Relaxed surfaces of RhTe2 (P-3m1)

Miller indices refer to the conventional cell with roughly a = 3.9 Å, c = 5.4 Å. A slab's termination, or an adsorbate's site, needn't be the most stable one. Unless it was free, the lattice is the bulk crystal's, which may come from another functional.

A (0001) slab (3 Rh and 6 Te atoms), relaxed in r2SCAN+rVV10:
9
Lattice="3.9215 0 0 -1.9608 3.3962 0 0 0 27.8946" pbc="T T F"
Te 1.961 1.132 7.12
Rh 0 0 8.535
Te 0 2.264 9.892
Te 1.961 1.132 12.574
Rh 0 0 13.947
Te 0 2.264 15.321
Te 1.961 1.132 18.003
Rh 0 0 19.359
Te 0 2.264 20.775
